Relaxed surfaces of GaAl2Sb3 (Cc)

Miller indices refer to the conventional cell with roughly a = 7.6 Å, b = 13.2 Å, c = 7.6 Å, beta = 109.5°. A slab's termination, or an adsorbate's site, needn't be the most stable one. Unless it was free, the lattice is the bulk crystal's, which may come from another functional.

A (010) slab (8 Al, 4 Ga and 12 Sb atoms), relaxed in r2SCAN+rVV10:
24
Lattice="7.5183 0 0 -2.495 7.0927 0 0 0 25.1522" pbc="T T F"
Sb 6.339 0.848 6.862
Sb 1.322 4.378 6.872
Ga -0.958 3.339 7.673
Al 1.562 6.884 7.691
Al 7.404 0.079 9.2
Al 2.403 3.629 9.21
Sb 2.402 0.961 9.374
Sb 4.919 4.507 9.352
Sb 6.183 0.936 11.435
Sb 1.186 4.496 11.446
Ga 3.677 0.061 11.546
Al 6.184 3.605 11.538
Al 7.431 0.058 13.614
Ga 2.429 3.607 13.606
Sb 2.434 0.95 13.706
Sb 4.936 4.482 13.718
Sb 6.167 0.96 15.8
Sb 1.155 4.508 15.778
Al 3.651 0.082 15.942
Al 6.157 3.625 15.952
Al 2.81 3.337 17.462
Ga -2.205 6.885 17.48
Sb 2.569 0.832 18.28
Sb 5.091 4.394 18.29

A (101) slab (20 Al, 10 Ga and 30 Sb atoms), relaxed in r2SCAN+rVV10 with the first 12 atoms held:
60
Lattice="12.2707 0 0 0 13.0237 0 0 0 22.9897" pbc="T T F"
Sb 1.54 1.076 11.504
Sb 7.676 1.087 11.486
Al -0.001 3.251 11.497
Al 6.135 3.261 11.497
Sb 1.541 5.425 11.486
Sb 7.675 5.436 11.504
Al 0.003 7.599 11.492
Ga 6.137 7.59 11.495
Sb 1.53 9.782 11.497
Sb 7.665 9.754 11.497
Ga 0.001 11.946 11.495
Al 6.138 11.937 11.492
Sb 1.728 1.084 6.879
Sb 7.881 1.074 6.908
Sb 1.746 5.438 6.908
Sb 7.863 5.428 6.879
Sb 1.718 9.757 6.888
Sb 7.853 9.779 6.888
Al 0.456 3.255 7.668
Al 6.591 3.256 7.668
Ga 0.448 7.594 7.661
Al 6.589 7.596 7.677
Al 0.454 11.939 7.677
Ga 6.583 11.942 7.661
Al 3.006 1.084 9.238
Al 9.141 5.428 9.238
Al 3.006 9.77 9.244
Al 9.141 9.765 9.244
Ga 9.157 1.083 9.259
Sb 4.557 3.26 9.335
Sb 10.692 3.251 9.335
Ga 3.022 5.429 9.259
Sb 4.559 7.594 9.35
Sb 10.701 7.596 9.33
Sb 4.565 11.94 9.33
Sb 10.694 11.942 9.35
Sb 4.563 7.598 13.647
Sb 10.698 11.938 13.647
Ga 3.017 1.079 13.739
Al 9.146 1.088 13.742
Sb 4.558 3.247 13.659
Sb 10.693 3.264 13.659
Al 3.01 5.424 13.742
Ga 9.152 5.433 13.739
Sb 10.697 7.592 13.652
Sb 4.562 11.944 13.652
Al 3.006 9.773 13.75
Al 9.142 9.762 13.75
Al 0.457 3.259 15.326
Al 6.593 3.253 15.326
Ga 0.441 7.593 15.322
Al 6.593 7.597 15.32
Al 0.458 11.939 15.32
Ga 6.576 11.943 15.322
Sb 1.75 1.086 16.092
Sb 7.861 1.071 16.102
Sb 1.726 5.441 16.102
Sb 7.886 5.426 16.092
Sb 1.716 9.752 16.104
Sb 7.851 9.784 16.104

A (33-1) slab (20 Al, 10 Ga and 30 Sb atoms), relaxed in r2SCAN+rVV10 with the first 12 atoms held:
60
Lattice="7.519 0 0 0.0167 21.2781 0 0 0 22.9828" pbc="T T F"
Al 4.704 0.003 11.49
Sb 2.189 0.885 11.481
Al 2.195 3.547 11.486
Sb 7.202 4.431 11.482
Al 7.207 7.094 11.488
Sb 4.695 7.98 11.502
Al 4.704 10.642 11.495
Sb 2.194 11.538 11.496
Ga 2.197 14.188 11.494
Sb 7.226 15.085 11.486
Ga 7.225 17.735 11.487
Sb 4.728 18.619 11.488
Sb 2.012 0.757 6.889
Sb 7.037 4.33 6.902
Sb 4.571 7.888 6.896
Sb 2.063 11.414 6.884
Sb 7.062 14.965 6.876
Sb 4.555 18.505 6.873
Al 1.826 3.277 7.655
Ga 6.851 6.839 7.667
Ga 4.347 10.387 7.674
Al 1.833 13.924 7.674
Al 6.848 17.473 7.667
Al 4.342 21.016 7.655
Ga 0.976 0.033 9.25
Ga 6.001 3.572 9.249
Al 3.502 7.122 9.243
Al 0.993 10.68 9.235
Al 6.012 14.231 9.232
Al 3.512 17.775 9.237
Sb 5.988 0.913 9.324
Sb 3.49 4.449 9.322
Sb 0.981 8.006 9.331
Sb 5.993 11.559 9.337
Sb 3.487 15.103 9.345
Sb 0.986 18.652 9.339
Sb 3.478 4.473 13.645
Sb 0.982 8.014 13.646
Sb 3.493 15.088 13.645
Sb 0.992 18.642 13.638
Al 0.982 0.034 13.733
Sb 5.983 0.923 13.65
Al 6.001 3.595 13.749
Ga 3.488 7.132 13.74
Ga 0.994 10.675 13.729
Sb 6 11.548 13.655
Al 6.023 14.223 13.744
Al 3.514 17.76 13.734
Ga 1.838 3.296 15.308
Al 6.847 6.84 15.322
Al 4.342 10.375 15.332
Al 1.832 13.92 15.32
Al 6.847 17.472 15.304
Ga 4.352 21.025 15.307
Sb 2.055 0.792 16.08
Sb 7.075 4.325 16.1
Sb 4.533 7.854 16.095
Sb 2.028 11.401 16.088
Sb 7.058 14.967 16.105
Sb 4.556 18.524 16.09

A (13-3) slab (20 Al, 10 Ga and 30 Sb atoms), relaxed in r2SCAN+rVV10 with the first 12 atoms held:
60
Lattice="13.0225 0 0 4.3494 12.2852 0 0 0 22.9846" pbc="T T F"
Sb 2.699 0.759 11.495
Sb 7.045 0.778 11.491
Sb 11.402 0.756 11.489
Al 4.886 5.369 11.492
Al 9.219 5.371 11.495
Ga 13.56 5.377 11.497
Sb 2.704 6.9 11.494
Sb 7.051 6.919 11.504
Sb 11.4 6.907 11.481
Ga 4.89 11.509 11.49
Al 9.225 11.511 11.493
Al 13.567 11.519 11.497
Sb 2.69 0.94 6.892
Sb 11.404 0.946 6.89
Sb 7.048 0.99 6.895
Sb 2.727 7.09 6.888
Sb 7.038 7.089 6.89
Sb 11.393 7.126 6.897
Ga 4.882 5.81 7.672
Al 9.223 5.827 7.667
Al 13.562 5.832 7.67
Ga 4.882 11.952 7.678
Al 9.234 11.971 7.667
Al 13.562 11.973 7.666
Al 2.704 2.237 9.242
Al 11.393 2.239 9.242
Al 7.058 8.385 9.243
Al 15.726 8.38 9.242
Ga 7.047 2.253 9.254
Sb 4.882 3.789 9.336
Sb 9.216 3.791 9.333
Sb 13.56 3.802 9.343
Ga 11.4 8.389 9.251
Sb 4.881 9.935 9.346
Sb 9.235 9.933 9.331
Sb 13.558 9.939 9.333
Sb 13.561 3.799 13.643
Sb 4.887 9.934 13.641
Al 11.394 2.234 13.744
Ga 7.048 2.251 13.723
Sb 4.883 3.789 13.652
Sb 9.217 3.787 13.651
Ga 7.05 8.397 13.734
Al 11.395 8.378 13.743
Al 15.735 8.379 13.746
Sb 9.221 9.931 13.655
Sb 13.564 9.939 13.654
Al 2.706 2.236 13.751
Al 4.886 5.824 15.319
Al 9.215 5.822 15.318
Ga 13.566 5.814 15.313
Al 4.888 11.966 15.312
Al 9.221 11.968 15.319
Ga 13.566 11.958 15.322
Sb 11.379 0.944 16.098
Sb 2.703 0.96 16.112
Sb 7.058 0.971 16.071
Sb 2.701 7.087 16.099
Sb 7.051 7.128 16.089
Sb 11.404 7.082 16.093
